Relaxed structures from a DFT study of the fcc Rh(111) / Si-terminated fluorite CoSi2(111) junction

They can include metastable forms and reference structures, such as a clean host or a free molecule. Learned potentials proposed many of the starting structures, and made any amorphous part.

The stack (Co28Rh63Si56), relaxed in r2SCAN under constraints:
147
Lattice="9.8173 0 0 -4.9086 8.502 0 0 0 35" pbc="T T F"
Rh 5.664 0.218 6.5
Rh 3.021 0.872 6.5
Rh 0.378 1.526 6.5
Rh 7.552 2.18 6.5
Rh 4.909 2.834 6.5
Rh 2.266 3.488 6.5
Rh -0.378 4.142 6.5
Rh 6.797 4.796 6.5
Rh 4.153 5.45 6.5
Rh 1.51 6.104 6.5
Rh -1.133 6.758 6.5
Rh -3.776 7.412 6.5
Rh 3.398 8.066 6.5
Rh 1.51 0.436 8.679
Rh 8.685 1.09 8.679
Rh 6.041 1.744 8.679
Rh 3.398 2.398 8.679
Rh 0.755 3.052 8.679
Rh -1.888 3.706 8.679
Rh 5.286 4.36 8.679
Rh 2.643 5.014 8.679
Rh 0 5.668 8.679
Rh -2.643 6.322 8.679
Rh 4.531 6.976 8.679
Rh 1.888 7.63 8.679
Rh -0.755 8.284 8.679
Rh 0.006 0.007 10.84
Rh 7.177 0.647 10.824
Rh 4.529 1.31 10.83
Rh 1.878 1.968 10.842
Rh -0.753 2.608 10.841
Rh 6.42 3.266 10.825
Rh 3.772 3.925 10.826
Rh 1.127 4.579 10.827
Rh -1.51 5.226 10.83
Rh 5.667 5.887 10.821
Rh 3.027 6.54 10.831
Rh 0.38 7.19 10.793
Rh -2.259 7.852 10.82
Rh 5.652 0.151 12.976
Rh 3.026 0.869 13.009
Rh 7.538 2.117 13.001
Rh 4.905 2.826 13.005
Rh 2.21 3.534 13.016
Rh -0.381 4.147 13.021
Rh 6.801 4.795 13.004
Rh 4.154 5.454 13.002
Rh 1.463 6.142 12.99
Rh -1.07 6.777 12.977
Rh -3.719 7.433 12.993
Rh 3.393 8.067 13.023
Rh 0.376 1.536 13.097
Rh 3.359 2.54 15.108
Rh -2.004 3.608 15.105
Rh 2.574 5.244 15.147
Rh -2.397 6.312 15.145
Rh 4.682 6.933 15.105
Rh 5.892 1.519 15.154
Rh 1.637 0.376 15.252
Rh 8.559 1.009 15.307
Rh 0.728 3.273 15.337
Rh 5.285 4.357 15.294
Rh 0.39 7.137 15.787
Si 3.867 0.425 15.945
Si 2.635 7.521 16.066
Si -0.575 5.082 16.219
Si 0.399 1.498 16.923
Si 6.602 2.812 16.98
Si 3.302 3.921 16.99
Si 5.932 6.277 16.987
Co 2.584 1.719 17.531
Co -0.977 3.191 17.523
Co 1.689 5.499 17.531
Co -1.701 6.938 17.542
Co 4.405 7.987 17.538
Co 5.948 0.63 17.564
Co 5.294 4.357 17.924
Si 8.022 1.142 18.424
Si 1.137 3.468 18.414
Si -2.339 4.834 18.434
Si 4.606 2.253 18.494
Si 3.771 5.977 18.463
Si 0.371 7.148 18.481
Si -3.236 8.345 18.453
Si 5.965 0.66 19.913
Si 2.477 1.855 19.895
Si -1.026 3.133 19.877
Si 1.728 5.532 19.893
Si -1.734 6.795 19.899
Si 4.509 7.985 19.895
Si 5.257 4.326 20.105
Co 8.057 1.124 20.698
Co 1.081 3.49 20.685
Co -2.41 4.761 20.715
Co 3.818 5.969 20.735
Co 0.355 7.151 20.745
Co -3.193 8.362 20.707
Co 4.557 2.265 20.753
Si 3.829 0.249 21.531
Si 0.341 1.494 21.523
Si 6.676 2.726 21.534
Si 3.152 3.912 21.537
Si -0.311 5.115 21.529
Si 5.947 6.354 21.536
Si 2.446 7.604 21.534
Si 8.063 1.089 23.035
Si 4.557 2.304 23.035
Si 1.05 3.518 23.035
Si -2.456 4.733 23.035
Si 3.855 5.947 23.035
Si 0.349 7.162 23.035
Si -3.157 8.377 23.035
Co 3.855 0.279 23.832
Co 0.349 1.494 23.832
Co 6.66 2.708 23.832
Co 3.154 3.923 23.832
Co -0.352 5.138 23.832
Co 5.959 6.352 23.832
Co 2.453 7.567 23.832
Si 5.959 0.684 24.629
Si 2.453 1.899 24.629
Si -1.053 3.113 24.629
Si 5.258 4.328 24.629
Si 1.752 5.543 24.629
Si -1.754 6.757 24.629
Si 4.557 7.972 24.629
Si 3.855 0.279 26.136
Si 0.349 1.494 26.136
Si 6.66 2.708 26.136
Si 3.154 3.923 26.136
Si -0.352 5.138 26.136
Si 5.959 6.352 26.136
Si 2.453 7.567 26.136
Co 5.959 0.684 26.933
Co 2.453 1.899 26.933
Co -1.053 3.113 26.933
Co 5.258 4.328 26.933
Co 1.752 5.543 26.933
Co -1.754 6.757 26.933
Co 4.557 7.972 26.933
Si 8.063 1.089 27.73
Si 4.557 2.304 27.73
Si 1.05 3.518 27.73
Si -2.456 4.733 27.73
Si 3.855 5.947 27.73
Si 0.349 7.162 27.73
Si -3.157 8.377 27.73

The stack (Co28Rh65Si56), relaxed in r2SCAN under constraints:
149
Lattice="9.8173 0 0 -4.9086 8.502 0 0 0 35" pbc="T T F"
Rh 5.664 0.218 6.5
Rh 3.021 0.872 6.5
Rh 0.378 1.526 6.5
Rh 7.552 2.18 6.5
Rh 4.909 2.834 6.5
Rh 2.266 3.488 6.5
Rh -0.378 4.142 6.5
Rh 6.797 4.796 6.5
Rh 4.153 5.45 6.5
Rh 1.51 6.104 6.5
Rh -1.133 6.758 6.5
Rh -3.776 7.412 6.5
Rh 3.398 8.066 6.5
Rh 1.51 0.436 8.679
Rh 8.685 1.09 8.679
Rh 6.041 1.744 8.679
Rh 3.398 2.398 8.679
Rh 0.755 3.052 8.679
Rh -1.888 3.706 8.679
Rh 5.286 4.36 8.679
Rh 2.643 5.014 8.679
Rh 0 5.668 8.679
Rh -2.643 6.322 8.679
Rh 4.531 6.976 8.679
Rh 1.888 7.63 8.679
Rh -0.755 8.284 8.679
Rh 7.176 0.649 10.845
Rh 4.546 1.313 10.817
Rh 1.889 1.962 10.794
Rh -0.766 2.621 10.819
Rh 6.429 3.274 10.847
Rh 3.786 3.934 10.818
Rh 1.123 4.588 10.818
Rh -1.517 5.239 10.847
Rh 5.663 5.877 10.848
Rh 3.017 6.543 10.845
Rh 0.383 7.198 10.845
Rh -2.262 7.835 10.819
Rh 4.906 8.488 10.818
Rh 3.042 0.847 12.922
Rh 0.345 1.524 12.922
Rh 2.279 3.521 12.922
Rh 5.691 0.212 13.029
Rh 4.922 2.866 13.017
Rh -0.409 4.138 13.017
Rh 1.505 6.132 13.03
Rh -3.754 7.388 13.018
Rh 3.38 8.049 13.029
Rh 7.538 2.182 13.058
Rh 6.798 4.799 13.104
Rh 4.161 5.465 13.059
Rh -1.124 6.748 13.058
Rh 1.541 0.51 15.071
Rh 3.323 2.391 15.071
Rh 0.803 2.992 15.071
Rh 8.728 1.025 15.157
Rh 5.99 1.738 15.241
Rh 2.565 5.012 15.157
Rh 0.035 5.628 15.241
Rh 4.552 7.029 15.242
Rh -0.717 8.358 15.158
Rh -1.838 3.64 15.389
Rh 5.204 4.355 15.387
Rh -2.606 6.401 15.388
Rh 1.889 7.632 16.216
Si 7.463 1.399 17.05
Si 3.52 5.921 17.049
Si -0.41 7.074 17.049
Si 4.195 2.478 17.117
Si 0.287 3.704 17.116
Si 6.797 4.798 17.104
Si -3.728 8.209 17.115
Co 1.888 1.963 17.494
Co 5.344 0.673 17.691
Co 1.278 5.601 17.691
Co 3.952 8.118 17.692
Co -1.647 3.236 18.058
Co 4.758 4.389 18.056
Co -2.354 6.767 18.057
Si 3.261 0.37 18.631
Si -0.177 1.571 18.632
Si 2.582 3.949 18.631
Si 1.888 7.631 18.669
Si 6.091 2.699 18.757
Si -0.849 5.236 18.757
Si 5.333 6.457 18.757
Si 5.377 0.726 20.108
Si 1.889 1.963 20.051
Si 1.218 5.602 20.108
Si 3.982 8.064 20.107
Si -1.61 3.178 20.287
Si 4.692 4.387 20.286
Si -2.322 6.827 20.287
Co 3.289 0.389 20.923
Co -0.172 1.539 20.923
Co 2.555 3.961 20.923
Co 1.89 7.631 20.915
Co 6.09 2.728 21.004
Co -0.871 5.218 21.004
Co 5.36 6.447 21.004
Si 7.534 1.129 21.775
Si 3.973 2.375 21.788
Si 0.494 3.56 21.789
Si 6.8 4.798 21.782
Si 3.256 5.996 21.775
Si -0.208 7.267 21.775
Si -3.701 8.457 21.789
Si 3.295 0.344 23.281
Si -0.211 1.558 23.281
Si 6.1 2.773 23.281
Si 2.594 3.987 23.281
Si -0.912 5.202 23.281
Si 5.399 6.416 23.281
Si 1.893 7.631 23.281
Co 7.503 1.153 24.078
Co 3.996 2.368 24.078
Co 0.49 3.582 24.078
Co 6.801 4.797 24.078
Co 3.295 6.012 24.078
Co -0.211 7.226 24.078
Co -3.717 8.441 24.078
Si 5.399 0.748 24.875
Si 1.893 1.963 24.875
Si -1.613 3.178 24.875
Si 4.698 4.392 24.875
Si 1.191 5.607 24.875
Si -2.315 6.821 24.875
Si 3.996 8.036 24.875
Si 7.503 1.153 26.382
Si 3.996 2.368 26.382
Si 0.49 3.582 26.382
Si 6.801 4.797 26.382
Si 3.295 6.012 26.382
Si -0.211 7.226 26.382
Si -3.717 8.441 26.382
Co 5.399 0.748 27.179
Co 1.893 1.963 27.179
Co -1.613 3.178 27.179
Co 4.698 4.392 27.179
Co 1.191 5.607 27.179
Co -2.315 6.821 27.179
Co 3.996 8.036 27.179
Si 3.295 0.344 27.976
Si -0.211 1.558 27.976
Si 6.1 2.773 27.976
Si 2.594 3.987 27.976
Si -0.912 5.202 27.976
Si 5.399 6.416 27.976
Si 1.893 7.631 27.976

The stack (Co28Rh65Si56), relaxed in r2SCAN under constraints:
149
Lattice="9.8173 0 0 -4.9086 8.502 0 0 0 35" pbc="T T F"
Rh 5.664 0.218 6.5
Rh 3.021 0.872 6.5
Rh 0.378 1.526 6.5
Rh 7.552 2.18 6.5
Rh 4.909 2.834 6.5
Rh 2.266 3.488 6.5
Rh -0.378 4.142 6.5
Rh 6.797 4.796 6.5
Rh 4.153 5.45 6.5
Rh 1.51 6.104 6.5
Rh -1.133 6.758 6.5
Rh -3.776 7.412 6.5
Rh 3.398 8.066 6.5
Rh 1.51 0.436 8.679
Rh 8.685 1.09 8.679
Rh 6.041 1.744 8.679
Rh 3.398 2.398 8.679
Rh 0.755 3.052 8.679
Rh -1.888 3.706 8.679
Rh 5.286 4.36 8.679
Rh 2.643 5.014 8.679
Rh 0 5.668 8.679
Rh -2.643 6.322 8.679
Rh 4.531 6.976 8.679
Rh 1.888 7.63 8.679
Rh -0.755 8.284 8.679
Rh 7.16 0.643 10.829
Rh 4.545 1.304 10.847
Rh 1.91 1.969 10.795
Rh -0.771 2.633 10.795
Rh 6.408 3.278 10.836
Rh 3.789 3.932 10.837
Rh 1.131 4.598 10.829
Rh -1.513 5.247 10.848
Rh 5.665 5.871 10.837
Rh 3.012 6.532 10.848
Rh -2.247 7.842 10.829
Rh 4.905 8.481 10.795
Rh 0.378 7.194 10.853
Rh 0.378 1.528 12.874
Rh 3.044 0.885 13.013
Rh 7.542 2.169 12.955
Rh 4.914 2.853 13.043
Rh 2.26 3.505 12.956
Rh -0.398 4.157 13.012
Rh 6.78 4.794 13.044
Rh 4.167 5.44 13.044
Rh -3.759 7.412 12.956
Rh 3.399 8.044 13.011
Rh 5.675 0.207 13.091
Rh 1.495 6.105 13.09
Rh -1.125 6.776 13.09
Rh 1.475 0.491 15.071
Rh 8.749 1.098 15.071
Rh 0.729 2.997 15.071
Rh 6.109 1.744 15.244
Rh 3.356 2.447 15.162
Rh -1.904 3.648 15.162
Rh 2.607 4.961 15.244
Rh -2.672 6.383 15.244
Rh 4.592 6.993 15.162
Rh -0.039 5.618 15.397
Rh 1.956 7.624 15.397
Rh -0.781 8.349 15.4
Rh 5.289 4.362 16.209
Si 4.632 2.096 17.049
Si -2.24 4.926 17.049
Si 3.656 6.062 17.049
Si 7.909 1.018 17.133
Si 1.084 3.765 17.132
Si 0.381 7.195 17.149
Si -2.941 8.301 17.131
Co 0.38 1.527 17.518
Co 6.742 2.819 17.686
Co 3.227 3.873 17.687
Co 5.897 6.392 17.687
Co 3.909 0.265 18.064
Co -0.292 5.215 18.062
Co 2.431 7.604 18.063
Si 2.445 1.924 18.64
Si -0.997 3.118 18.64
Si 4.599 8.042 18.64
Si 5.288 4.361 18.669
Si 5.994 0.786 18.755
Si 1.839 5.538 18.755
Si -1.787 6.76 18.756
Si 0.379 1.528 20.059
Si 6.708 2.763 20.109
Si 3.194 3.93 20.109
Si 5.961 6.391 20.11
Si 3.878 0.314 20.292
Si -0.321 5.165 20.291
Si 2.486 7.605 20.292
Co 2.441 1.954 20.931
Co -1.024 3.102 20.93
Co 5.287 4.362 20.914
Co 4.623 8.03 20.93
Co 5.997 0.762 21.005
Co 1.815 5.545 21.005
Co -1.769 6.776 21.005
Si 8.112 1.114 21.792
Si 4.553 2.362 21.778
Si 1.058 3.537 21.792
Si -2.434 4.727 21.779
Si 3.92 5.995 21.778
Si 0.377 7.195 21.785
Si -3.133 8.434 21.792
Si 5.985 0.718 23.284
Si 2.479 1.932 23.284
Si -1.027 3.147 23.284
Si 5.284 4.361 23.284
Si 1.778 5.576 23.284
Si -1.728 6.791 23.284
Si 4.583 8.005 23.284
Co 8.089 1.123 24.081
Co 4.583 2.337 24.081
Co 1.077 3.552 24.081
Co -2.429 4.766 24.081
Co 3.882 5.981 24.081
Co 0.375 7.195 24.081
Co -3.131 8.41 24.081
Si 3.882 0.313 24.878
Si 0.375 1.527 24.878
Si 6.687 2.742 24.878
Si 3.18 3.957 24.878
Si -0.326 5.171 24.878
Si 5.985 6.386 24.878
Si 2.479 7.6 24.878
Si 8.089 1.123 26.385
Si 4.583 2.337 26.385
Si 1.077 3.552 26.385
Si -2.429 4.766 26.385
Si 3.882 5.981 26.385
Si 0.375 7.195 26.385
Si -3.131 8.41 26.385
Co 3.882 0.313 27.182
Co 0.375 1.527 27.182
Co 6.687 2.742 27.182
Co 3.18 3.957 27.182
Co -0.326 5.171 27.182
Co 5.985 6.386 27.182
Co 2.479 7.6 27.182
Si 5.985 0.718 27.979
Si 2.479 1.932 27.979
Si -1.027 3.147 27.979
Si 5.284 4.361 27.979
Si 1.778 5.576 27.979
Si -1.728 6.791 27.979
Si 4.583 8.005 27.979

The stack (Co28Rh65Si56), relaxed in r2SCAN under constraints:
149
Lattice="9.8173 0 0 -4.9086 8.502 0 0 0 35" pbc="T T F"
Rh 5.664 0.218 6.5
Rh 3.021 0.872 6.5
Rh 0.378 1.526 6.5
Rh 7.552 2.18 6.5
Rh 4.909 2.834 6.5
Rh 2.266 3.488 6.5
Rh -0.378 4.142 6.5
Rh 6.797 4.796 6.5
Rh 4.153 5.45 6.5
Rh 1.51 6.104 6.5
Rh -1.133 6.758 6.5
Rh -3.776 7.412 6.5
Rh 3.398 8.066 6.5
Rh 1.51 0.436 8.679
Rh 8.685 1.09 8.679
Rh 6.041 1.744 8.679
Rh 3.398 2.398 8.679
Rh 0.755 3.052 8.679
Rh -1.888 3.706 8.679
Rh 5.286 4.36 8.679
Rh 2.643 5.014 8.679
Rh 0 5.668 8.679
Rh -2.643 6.322 8.679
Rh 4.531 6.976 8.679
Rh 1.888 7.63 8.679
Rh -0.755 8.284 8.679
Rh 9.806 -0.001 10.847
Rh 7.171 0.655 10.849
Rh 4.524 1.317 10.84
Rh 1.888 1.968 10.841
Rh -0.756 2.604 10.824
Rh 6.411 3.26 10.832
Rh 3.778 3.924 10.845
Rh 1.152 4.584 10.813
Rh -1.52 5.224 10.801
Rh 5.651 5.876 10.829
Rh 3.032 6.543 10.841
Rh 0.39 7.21 10.798
Rh -2.284 7.86 10.81
Rh -0.354 4.114 12.93
Rh -1.108 6.787 12.887
Rh 5.668 0.254 13.043
Rh 3.005 0.905 13.019
Rh 7.546 2.167 13.044
Rh 2.303 3.481 13.025
Rh 6.755 4.766 12.981
Rh 1.519 6.141 12.984
Rh -3.813 7.39 13.004
Rh 0.374 1.51 13.053
Rh 4.897 2.846 13.055
Rh 4.137 5.435 13.071
Rh 3.392 8.076 13.094
Rh -2.51 6.287 15.004
Rh -1.785 3.752 15.079
Rh -0.009 5.669 15.065
Rh -0.819 8.276 15.098
Rh 1.515 0.335 15.216
Rh 0.781 3.099 15.165
Rh 2.576 4.984 15.187
Rh 5.948 1.85 15.287
Rh 4.512 6.889 15.338
Rh 1.793 7.629 15.315
Rh 8.675 1.122 15.433
Rh 3.244 2.235 16.258
Rh 5.847 4.593 16.357
Si 0.855 1.678 17.007
Si 7.419 2.737 17.03
Si -3.36 6.918 16.989
Si 4.872 0.561 17.079
Si 3.724 4.38 17.1
Si 3.233 7.911 17.135
Si 0.455 5.461 17.245
Co -1.768 5.071 17.608
Co 2.578 0.22 17.731
Co 1.697 3.709 17.767
Co 5.287 2.614 17.876
Co 4.589 6.266 17.978
Co 1.143 7.44 18
Co 8.782 1.367 18.099
Si 3.214 2.207 18.739
Si -0.392 3.461 18.689
Si -1.035 7.056 18.665
Si 6.662 0.993 18.804
Si 6.006 4.628 18.754
Si 2.492 5.791 18.753
Si -4.478 8.282 18.775
Si 2.511 0.182 20.137
Si -1.732 5.063 20.106
Si 5.291 2.604 20.204
Si 1.757 3.806 20.152
Si 8.794 1.396 20.322
Si 4.59 6.262 20.254
Si 1.083 7.46 20.262
Co 3.171 2.207 20.979
Co -0.339 3.47 20.97
Co 6.016 4.629 20.985
Co 2.479 5.811 21.008
Co -1.045 7.05 20.958
Co -4.482 8.283 21.024
Co 6.673 0.989 21.051
Si 4.558 0.573 21.808
Si 1.074 1.835 21.81
Si 7.397 3.021 21.821
Si 3.904 4.215 21.81
Si 0.37 5.459 21.818
Si -3.114 6.646 21.822
Si 3.198 7.855 21.81
Si 6.696 0.992 23.314
Si 3.19 2.207 23.314
Si -0.316 3.421 23.314
Si 5.995 4.636 23.314
Si 2.489 5.85 23.314
Si -1.018 7.065 23.314
Si -4.524 8.279 23.314
Co 4.592 0.587 24.111
Co 1.086 1.802 24.111
Co 7.397 3.016 24.111
Co 3.891 4.231 24.111
Co 0.385 5.445 24.111
Co -3.121 6.66 24.111
Co 3.19 7.875 24.111
Si 2.489 0.182 24.908
Si 8.8 1.397 24.908
Si 5.294 2.611 24.908
Si 1.787 3.826 24.908
Si -1.719 5.041 24.908
Si 4.592 6.255 24.908
Si 1.086 7.47 24.908
Si 4.592 0.587 26.415
Si 1.086 1.802 26.415
Si 7.397 3.016 26.415
Si 3.891 4.231 26.415
Si 0.385 5.445 26.415
Si -3.121 6.66 26.415
Si 3.19 7.875 26.415
Co 2.489 0.182 27.212
Co 8.8 1.397 27.212
Co 5.294 2.611 27.212
Co 1.787 3.826 27.212
Co -1.719 5.041 27.212
Co 4.592 6.255 27.212
Co 1.086 7.47 27.212
Si 6.696 0.992 28.009
Si 3.19 2.207 28.009
Si -0.316 3.421 28.009
Si 5.995 4.636 28.009
Si 2.489 5.85 28.009
Si -1.018 7.065 28.009
Si -4.524 8.279 28.009

The stack (Co28Rh65Si56), relaxed in r2SCAN under constraints:
149
Lattice="9.8173 0 0 -4.9086 8.502 0 0 0 35" pbc="T T F"
Rh 5.664 0.218 6.5
Rh 3.021 0.872 6.5
Rh 0.378 1.526 6.5
Rh 7.552 2.18 6.5
Rh 4.909 2.834 6.5
Rh 2.266 3.488 6.5
Rh -0.378 4.142 6.5
Rh 6.797 4.796 6.5
Rh 4.153 5.45 6.5
Rh 1.51 6.104 6.5
Rh -1.133 6.758 6.5
Rh -3.776 7.412 6.5
Rh 3.398 8.066 6.5
Rh 1.51 0.436 8.679
Rh 8.685 1.09 8.679
Rh 6.041 1.744 8.679
Rh 3.398 2.398 8.679
Rh 0.755 3.052 8.679
Rh -1.888 3.706 8.679
Rh 5.286 4.36 8.679
Rh 2.643 5.014 8.679
Rh 0 5.668 8.679
Rh -2.643 6.322 8.679
Rh 4.531 6.976 8.679
Rh 1.888 7.63 8.679
Rh -0.755 8.284 8.679
Rh 0.001 0.009 10.844
Rh 7.171 0.669 10.849
Rh 4.537 1.305 10.847
Rh 1.886 1.938 10.829
Rh 3.791 3.916 10.799
Rh 1.12 4.568 10.797
Rh -1.516 5.228 10.844
Rh 5.688 5.896 10.826
Rh 3.023 6.557 10.796
Rh 0.358 7.21 10.824
Rh -2.265 7.849 10.848
Rh -0.764 2.606 10.851
Rh 6.432 3.267 10.85
Rh 2.263 3.483 12.918
Rh 4.166 5.45 12.916
Rh 1.509 6.112 12.908
Rh 3.03 0.87 13.036
Rh 4.918 2.837 13.027
Rh -0.378 4.134 13.024
Rh -1.139 6.754 13.026
Rh -3.776 7.425 13.03
Rh 3.394 8.075 13.018
Rh 5.646 0.229 13.057
Rh 0.382 1.507 13.062
Rh 7.553 2.182 13.109
Rh 6.816 4.807 13.063
Rh 2.642 5.021 14.99
Rh 0.085 5.673 15.146
Rh 3.359 2.476 15.164
Rh 0.798 3.063 15.167
Rh 5.259 4.395 15.168
Rh 4.487 6.907 15.151
Rh 1.875 7.587 15.153
Rh 1.515 0.42 15.323
Rh -2.629 6.339 15.3
Rh -0.768 8.286 15.306
Rh 8.678 1.045 15.354
Rh 6.007 1.769 15.363
Rh -1.844 3.731 15.375
Si 6.915 0.274 17.103
Si 3.421 1.315 17.114
Si -0.324 2.539 17.105
Si 6.231 3.641 17.109
Si -0.944 6.1 17.114
Si 5.441 7.481 17.122
Si 2.636 4.964 17.217
Co -2.254 7.807 17.621
Co 1.91 2.925 17.728
Co 4.763 5.379 17.736
Co 1.219 6.628 17.7
Co 8.961 0.527 17.986
Co 5.447 1.73 17.993
Co -1.587 4.157 18.012
Si 1.268 0.927 18.645
Si 4.029 3.364 18.65
Si 0.544 4.575 18.647
Si -2.995 5.807 18.648
Si 3.328 6.989 18.645
Si -0.172 8.188 18.647
Si 7.546 2.133 18.777
Si 1.937 2.948 20.105
Si 4.736 5.383 20.108
Si 1.231 6.591 20.095
Si -2.269 7.806 20.068
Si 8.952 0.519 20.235
Si 5.44 1.731 20.239
Si -1.576 4.163 20.251
Co 1.27 0.918 20.928
Co 4.022 3.373 20.931
Co 0.557 4.574 20.929
Co -2.991 5.818 20.93
Co 3.323 6.976 20.928
Co -0.19 8.181 20.928
Co 7.544 2.134 21.017
Si 6.825 0.086 21.754
Si 3.351 1.333 21.753
Si -0.139 2.543 21.752
Si 6.124 3.784 21.753
Si 2.634 4.974 21.758
Si -0.875 6.173 21.754
Si 5.423 7.412 21.753
Si 1.229 0.924 23.258
Si 7.54 2.139 23.258
Si 4.034 3.353 23.258
Si 0.528 4.568 23.258
Si -2.978 5.783 23.258
Si 3.333 6.997 23.258
Si -0.174 8.212 23.258
Co 6.839 0.115 24.055
Co 3.333 1.329 24.055
Co -0.174 2.544 24.055
Co 6.138 3.758 24.055
Co 2.631 4.973 24.055
Co -0.875 6.187 24.055
Co 5.436 7.402 24.055
Si 8.943 0.519 24.852
Si 5.436 1.734 24.852
Si 1.93 2.949 24.852
Si -1.576 4.163 24.852
Si 4.735 5.378 24.852
Si 1.229 6.592 24.852
Si -2.277 7.807 24.852
Si 6.839 0.115 26.359
Si 3.333 1.329 26.359
Si -0.174 2.544 26.359
Si 6.138 3.758 26.359
Si 2.631 4.973 26.359
Si -0.875 6.187 26.359
Si 5.436 7.402 26.359
Co 8.943 0.519 27.156
Co 5.436 1.734 27.156
Co 1.93 2.949 27.156
Co -1.576 4.163 27.156
Co 4.735 5.378 27.156
Co 1.229 6.592 27.156
Co -2.277 7.807 27.156
Si 1.229 0.924 27.953
Si 7.54 2.139 27.953
Si 4.034 3.353 27.953
Si 0.528 4.568 27.953
Si -2.978 5.783 27.953
Si 3.333 6.997 27.953
Si -0.174 8.212 27.953

The stack (Co28Rh64Si56), relaxed in r2SCAN under constraints:
148
Lattice="9.8173 0 0 -4.9086 8.502 0 0 0 35" pbc="T T F"
Rh 5.664 0.218 6.5
Rh 3.021 0.872 6.5
Rh 0.378 1.526 6.5
Rh 7.552 2.18 6.5
Rh 4.909 2.834 6.5
Rh 2.266 3.488 6.5
Rh -0.378 4.142 6.5
Rh 6.797 4.796 6.5
Rh 4.153 5.45 6.5
Rh 1.51 6.104 6.5
Rh -1.133 6.758 6.5
Rh -3.776 7.412 6.5
Rh 3.398 8.066 6.5
Rh 1.51 0.436 8.679
Rh 8.685 1.09 8.679
Rh 6.041 1.744 8.679
Rh 3.398 2.398 8.679
Rh 0.755 3.052 8.679
Rh -1.888 3.706 8.679
Rh 5.286 4.36 8.679
Rh 2.643 5.014 8.679
Rh 0 5.668 8.679
Rh -2.643 6.322 8.679
Rh 4.531 6.976 8.679
Rh 1.888 7.63 8.679
Rh -0.755 8.284 8.679
Rh 7.166 0.651 10.822
Rh 4.54 1.311 10.84
Rh 1.893 1.975 10.813
Rh -0.766 2.626 10.817
Rh 6.413 3.273 10.847
Rh 3.776 3.918 10.844
Rh 1.124 4.58 10.843
Rh -1.506 5.234 10.843
Rh 5.669 5.876 10.815
Rh 3.011 6.526 10.825
Rh 0.381 7.188 10.843
Rh -2.247 7.854 10.817
Rh 4.901 8.5 10.8
Rh 0.403 1.568 12.91
Rh -3.742 7.389 12.915
Rh 5.651 0.203 13.048
Rh 3.04 0.916 13.007
Rh 7.513 2.148 13.018
Rh -0.387 4.172 13.025
Rh 4.159 5.435 13.022
Rh -1.095 6.761 13.028
Rh 3.338 8.034 12.959
Rh 4.911 2.83 13.101
Rh 2.274 3.521 13.057
Rh 6.803 4.781 13.053
Rh 1.494 6.111 13.055
Rh 8.769 1.019 15.02
Rh 4.604 7.054 15.042
Rh 1.443 0.44 15.053
Rh 0.673 3.047 15.148
Rh -1.857 3.646 15.228
Rh 2.667 5.19 15.227
Rh -2.593 6.376 15.163
Rh -0.825 8.283 15.202
Rh 5.317 4.446 15.343
Rh 6.159 1.543 15.351
Rh 3.33 2.418 15.358
Rh 0.059 5.696 16.113
Si 0.899 7.899 16.703
Si 4.994 2.782 17.027
Si 1.719 3.937 16.989
Si -2.218 5.098 17.046
Si 2.375 0.488 17.077
Si 8.312 1.708 17.08
Si 4.214 6.203 17.065
Co -4.844 8.46 17.436
Co -0.538 3.621 17.629
Co -1.367 7.194 17.63
Co 2.085 6.091 17.713
Co 6.367 1.185 17.963
Co 2.955 2.392 18.01
Co 5.626 4.77 17.993
Si 0.77 1.958 18.573
Si 0.04 5.635 18.629
Si -3.461 6.872 18.564
Si 2.906 8.045 18.574
Si 4.3 0.673 18.676
Si 7.117 3.213 18.69
Si 3.505 4.458 18.723
Si -0.616 3.602 20.047
Si -1.356 7.232 20.048
Si -4.846 8.461 19.988
Si 2.144 6.054 20.077
Si 6.382 1.162 20.205
Si 2.869 2.38 20.232
Si 5.664 4.822 20.225
Co 4.265 0.726 20.942
Co 0.724 1.957 20.863
Co 7.113 3.206 20.936
Co 0.047 5.626 20.879
Co -3.445 6.887 20.858
Co 2.913 8.036 20.871
Co 3.536 4.439 20.962
Si 2.146 0.371 21.727
Si 8.48 1.556 21.728
Si 4.976 2.788 21.722
Si 1.425 3.991 21.714
Si -2.048 5.256 21.717
Si 4.293 6.453 21.729
Si 0.797 7.629 21.715
Si 4.272 0.767 23.222
Si 0.766 1.982 23.222
Si 7.077 3.196 23.222
Si 3.571 4.411 23.222
Si 0.065 5.625 23.222
Si -3.441 6.84 23.222
Si 2.87 8.054 23.222
Co 2.169 0.362 24.019
Co 8.48 1.577 24.019
Co 4.974 2.791 24.019
Co 1.468 4.006 24.019
Co -2.039 5.22 24.019
Co 4.272 6.435 24.019
Co 0.766 7.65 24.019
Si 6.376 1.172 24.816
Si 2.87 2.386 24.816
Si -0.636 3.601 24.816
Si 5.675 4.816 24.816
Si 2.169 6.03 24.816
Si -1.337 7.245 24.816
Si -4.844 8.459 24.816
Si 2.169 0.362 26.323
Si 8.48 1.577 26.323
Si 4.974 2.791 26.323
Si 1.468 4.006 26.323
Si -2.039 5.22 26.323
Si 4.272 6.435 26.323
Si 0.766 7.65 26.323
Co 6.376 1.172 27.12
Co 2.87 2.386 27.12
Co -0.636 3.601 27.12
Co 5.675 4.816 27.12
Co 2.169 6.03 27.12
Co -1.337 7.245 27.12
Co -4.844 8.459 27.12
Si 4.272 0.767 27.917
Si 0.766 1.982 27.917
Si 7.077 3.196 27.917
Si 3.571 4.411 27.917
Si 0.065 5.625 27.917
Si -3.441 6.84 27.917
Si 2.87 8.054 27.917
